Relaxed structures: I4/mmm Bi2O2Se(101) on Pmn21 Cu2MgSiS4(010)

4 cells of Bi2O2Se(101) on 2 of Cu2MgSiS4(010), with [010] along [100]; the film is strained by −3.4% and −4.0% in the plane and +3.6% along its normal. The learned potential PET-MAD placed the film on the substrate, for up to three pairs of terminations. DFT then relaxed up to 6 Å on each side of the interface, with the rest of the substrate held and the rest of the film rigid, and the same atoms of each slab alone.

The interface (48 Bi, 24 Cu, 12 Mg, 48 O, 48 S, 24 Se and 12 Si atoms), relaxed in r2SCAN+rVV10:
216
Lattice="0 7.5068 0 -12.3078 0 0 0 0 56" pbc="T T F"
S -11.566 1.722 7.602
S -5.412 1.722 7.602
S -11.565 5.784 7.604
S -5.412 5.784 7.604
Cu -9.486 1.859 8.32
Cu -3.332 1.859 8.32
Cu -9.486 5.642 8.325
Cu -3.332 5.642 8.325
S -8.265 7.505 8.51
S -2.111 7.505 8.51
Si -12.256 0 8.638
Si -6.102 0 8.638
Mg -12.175 3.753 8.834
Mg -6.021 3.753 8.834
S -8.511 3.752 8.986
S -2.358 3.752 8.986
S -11.631 0.004 10.714
S -5.477 0.004 10.714
Mg -9.168 0.002 10.813
Mg -3.014 0.002 10.813
Si -9.186 3.755 11.025
Si -3.032 3.755 11.025
S -11.319 3.755 11.128
S -5.166 3.755 11.128
Cu -12.298 1.832 11.893
Cu -6.144 1.832 11.893
Cu -12.299 5.68 11.89
Cu -6.145 5.68 11.89
S -8.417 2.024 12.019
S -2.263 2.024 12.019
S -8.418 5.487 12.018
S -2.264 5.487 12.018
S -11.506 1.72 14.063
S -5.353 1.72 14.063
S -11.506 5.787 14.063
S -5.353 5.787 14.063
Cu -9.239 1.895 14.166
Cu -3.085 1.895 14.166
Cu -9.239 5.612 14.166
Cu -3.085 5.612 14.166
S -8.243 0 14.98
S -2.09 0 14.98
Si -12.261 0 15.087
Si -6.107 0 15.087
Mg -12.248 3.753 15.231
Mg -6.094 3.753 15.231
S -8.546 3.753 15.326
S -2.392 3.753 15.326
S -11.623 0 17.127
S -5.469 0 17.127
Mg -9.171 0 17.222
Mg -3.017 0 17.222
Si -9.184 3.753 17.366
Si -3.03 3.753 17.366
S -11.32 3.753 17.472
S -5.167 3.753 17.472
Cu -6.162 1.858 18.287
Cu -0.008 1.858 18.287
Cu -6.162 5.648 18.287
Cu -0.008 5.648 18.287
S -8.43 2.034 18.389
S -2.276 2.034 18.389
S -8.43 5.473 18.389
S -2.276 5.473 18.389
S -11.509 1.722 20.44
S -11.509 5.785 20.44
S -5.377 1.709 20.477
Cu -9.247 1.897 20.538
Cu -3.117 1.88 20.528
Cu -9.247 5.61 20.538
Cu -3.118 5.628 20.528
S -5.377 5.798 20.477
S -8.268 0 21.331
S -2.096 0 21.316
Si -12.272 0 21.443
Si -6.142 0 21.528
Mg -12.296 3.754 21.579
Mg -6.143 3.754 21.618
S -2.445 3.754 21.641
S -8.586 3.754 21.678
S -11.594 0 23.497
Mg -3.096 0.001 23.52
Mg -9.087 0.001 23.596
S -5.56 0.001 23.61
Si -9.168 3.754 23.739
Si -3.078 3.754 23.681
S -11.357 3.754 23.857
S -5.23 3.754 23.868
Cu -0.218 1.9 24.215
Cu -0.218 5.608 24.215
S -2.361 2.027 24.72
S -2.361 5.481 24.72
S -8.519 2.04 24.786
S -8.52 5.468 24.786
Cu -6.261 1.897 24.854
Cu -6.262 5.612 24.854
O -5.806 1.853 26.889
O -5.807 5.657 26.889
Bi -4.395 0.002 26.959
Bi -10.966 1.887 27.041
Bi -4.345 3.755 27.001
Bi -10.966 5.623 27.041
O -12.201 0.002 27.27
O -12.204 3.755 27.296
Se -8.93 0.001 28.069
Se -8.973 3.755 28.176
Se -2.771 1.864 28.353
Se -2.771 5.645 28.353
O -5.442 0.002 28.869
O -5.458 3.755 28.875
Bi -6.707 1.874 28.958
Bi -6.708 5.637 28.956
O -11.628 1.874 29.119
O -11.628 5.636 29.119
Bi -0.527 0.001 29.414
Bi -0.533 3.755 29.418
Bi -3.89 0.004 30.782
Bi -9.892 1.883 30.821
Bi -3.895 3.758 30.786
Bi -9.892 5.63 30.822
O -5.173 1.879 31.029
O -5.173 5.631 31.029
O -11.212 0.001 31.083
O -11.21 3.755 31.084
Se -7.872 0 32.021
Se -1.739 1.877 32.03
Se -7.884 3.754 32.037
Se -1.739 5.63 32.03
O -4.505 0 32.932
O -10.658 1.877 32.932
O -4.505 3.753 32.932
O -10.658 5.63 32.932
Bi -11.893 0.009 33.292
Bi -5.739 1.886 33.292
Bi -11.893 3.763 33.292
Bi -5.739 5.64 33.292
Bi -8.932 1.87 34.537
Bi -2.779 3.747 34.537
Bi -8.932 5.624 34.537
Bi -2.779 7.5 34.537
O -4.016 1.874 34.897
O -10.17 3.751 34.897
O -4.016 5.628 34.897
O -10.17 7.504 34.897
Se -0.62 1.874 35.833
Se -6.774 3.75 35.833
Se -0.62 5.627 35.833
Se -6.774 7.504 35.833
O -3.376 0 36.767
O -9.529 1.877 36.767
O -3.376 3.753 36.767
O -9.529 5.63 36.767
Bi -10.764 0.009 37.127
Bi -4.61 1.886 37.127
Bi -10.764 3.763 37.127
Bi -4.61 5.64 37.127
Bi -7.804 1.87 38.372
Bi -1.65 3.747 38.372
Bi -7.804 5.624 38.372
Bi -1.65 7.5 38.372
O -2.887 1.874 38.732
O -9.041 3.751 38.732
O -2.887 5.628 38.732
O -9.041 7.504 38.732
Se -11.799 1.874 39.668
Se -5.646 3.75 39.668
Se -11.799 5.627 39.668
Se -5.646 7.504 39.668
O -2.247 0 40.602
O -8.401 1.877 40.602
O -2.247 3.753 40.602
O -8.401 5.63 40.602
Bi -9.635 0.009 40.962
Bi -3.481 1.886 40.962
Bi -9.635 3.763 40.962
Bi -3.481 5.64 40.962
Bi -6.675 1.87 42.207
Bi -0.521 3.747 42.207
Bi -6.675 5.624 42.207
Bi -0.521 7.5 42.207
O -1.758 1.874 42.567
O -7.912 3.751 42.567
O -1.758 5.628 42.567
O -7.912 7.504 42.567
Se -10.671 1.874 43.503
Se -4.517 3.75 43.503
Se -10.671 5.627 43.503
Se -4.517 7.504 43.503
O -7.295 1.875 44.432
O -1.141 3.752 44.432
O -7.295 5.628 44.432
O -1.141 7.505 44.432
Bi -2.437 1.875 44.718
Bi -8.591 3.751 44.718
Bi -2.437 5.628 44.718
Bi -8.591 7.505 44.718
Bi -5.651 1.876 46.209
Bi -11.805 3.752 46.209
Bi -5.651 5.629 46.209
Bi -11.805 7.506 46.209
O -0.756 1.875 46.434
O -6.91 3.752 46.434
O -0.756 5.629 46.434
O -6.91 7.505 46.434
Se -9.615 1.873 47.312
Se -3.461 3.75 47.312
Se -9.615 5.627 47.312
Se -3.461 7.503 47.312
O -0.27 -0.001 48.273
O -6.424 1.876 48.273
O -0.27 3.753 48.273
O -6.424 5.63 48.273
Bi -7.694 0.002 48.451
Bi -1.54 1.879 48.451
Bi -7.694 3.755 48.451
Bi -1.54 5.632 48.451

The strained slab of I4/mmm Bi2O2Se(101) alone (48 Bi, 48 O and 24 Se atoms), relaxed in r2SCAN+rVV10:
120
Lattice="0 7.5068 0 -12.3078 0 0 0 0 34.56" pbc="T T F"
Bi -4.727 0.004 6.57
Bi -10.881 1.88 6.57
Bi -4.726 3.757 6.569
Bi -10.88 5.634 6.57
O -12.157 0.003 6.748
O -6.003 1.881 6.749
O -12.156 3.757 6.749
O -6.003 5.633 6.749
Se -8.986 0.002 7.686
Se -2.832 1.879 7.686
Se -8.986 3.756 7.686
Se -2.832 5.633 7.686
O -5.518 0.002 8.584
O -11.672 1.879 8.584
O -5.518 3.755 8.583
O -11.672 5.632 8.584
Bi -0.603 0.002 8.8
Bi -6.757 1.879 8.8
Bi -0.604 3.756 8.8
Bi -6.757 5.632 8.8
Bi -3.838 0.004 10.329
Bi -9.993 1.881 10.329
Bi -3.839 3.758 10.329
Bi -9.993 5.634 10.329
O -11.288 0.002 10.587
O -5.134 1.879 10.587
O -11.287 3.756 10.587
O -5.134 5.633 10.587
Se -7.911 0.001 11.553
Se -1.758 1.877 11.553
Se -7.912 3.754 11.553
Se -1.758 5.631 11.553
O -4.531 0 12.457
O -10.685 1.877 12.457
O -4.531 3.754 12.457
O -10.685 5.63 12.457
Bi -11.919 0.01 12.817
Bi -5.765 1.887 12.817
Bi -11.919 3.763 12.817
Bi -5.765 5.64 12.817
Bi -8.959 1.871 14.062
Bi -2.805 3.748 14.062
Bi -8.959 5.624 14.062
Bi -2.805 7.501 14.062
O -4.043 1.875 14.422
O -10.197 3.752 14.422
O -4.043 5.628 14.422
O -10.197 7.505 14.422
Se -0.647 1.874 15.359
Se -6.801 3.751 15.359
Se -0.647 5.628 15.359
Se -6.801 7.504 15.359
O -3.402 0 16.292
O -9.556 1.877 16.292
O -3.402 3.754 16.292
O -9.556 5.63 16.292
Bi -10.79 0.01 16.652
Bi -4.636 1.887 16.652
Bi -10.79 3.763 16.652
Bi -4.636 5.64 16.652
Bi -7.83 1.871 17.897
Bi -1.676 3.748 17.897
Bi -7.83 5.624 17.897
Bi -1.676 7.501 17.897
O -2.914 1.875 18.257
O -9.068 3.752 18.257
O -2.914 5.628 18.257
O -9.068 7.505 18.257
Se -11.826 1.874 19.194
Se -5.672 3.751 19.194
Se -11.826 5.628 19.194
Se -5.672 7.504 19.194
O -2.273 0 20.127
O -8.427 1.877 20.127
O -2.273 3.754 20.127
O -8.427 5.63 20.127
Bi -9.662 0.01 20.487
Bi -3.508 1.887 20.487
Bi -9.662 3.763 20.487
Bi -3.508 5.64 20.487
Bi -6.701 1.871 21.732
Bi -0.547 3.748 21.732
Bi -6.701 5.624 21.732
Bi -0.547 7.501 21.732
O -1.785 1.875 22.092
O -7.939 3.752 22.092
O -1.785 5.628 22.092
O -7.939 7.505 22.092
Se -10.697 1.874 23.028
Se -4.543 3.751 23.028
Se -10.697 5.628 23.028
Se -4.543 7.504 23.028
O -7.322 1.875 23.957
O -1.168 3.752 23.957
O -7.322 5.629 23.957
O -1.168 7.506 23.957
Bi -2.463 1.875 24.243
Bi -8.617 3.752 24.243
Bi -2.463 5.629 24.243
Bi -8.617 7.505 24.243
Bi -11.831 -0.001 25.734
Bi -5.678 1.876 25.734
Bi -11.831 3.753 25.734
Bi -5.678 5.63 25.734
O -0.783 1.876 25.959
O -6.937 3.752 25.959
O -0.783 5.629 25.959
O -6.937 7.506 25.959
Se -9.642 1.874 26.837
Se -3.488 3.75 26.837
Se -9.642 5.627 26.837
Se -3.488 7.504 26.837
O -0.297 0 27.798
O -6.451 1.877 27.798
O -0.297 3.753 27.798
O -6.451 5.63 27.798
Bi -7.721 0.002 27.976
Bi -1.567 1.879 27.976
Bi -7.721 3.756 27.976
Bi -1.567 5.633 27.976
